Relaxed crystal structures

MnPd3 (P63/mmc), relaxed in revTPSS:
{"group": "P6_3/mmc", "cell": {"a": 5.485, "c": 4.439}, "sites": [["Mn", "2c", "1/3", "2/3", 0.25], ["Pd", "6h", 0.8324, 0.6648, 0.25]]}
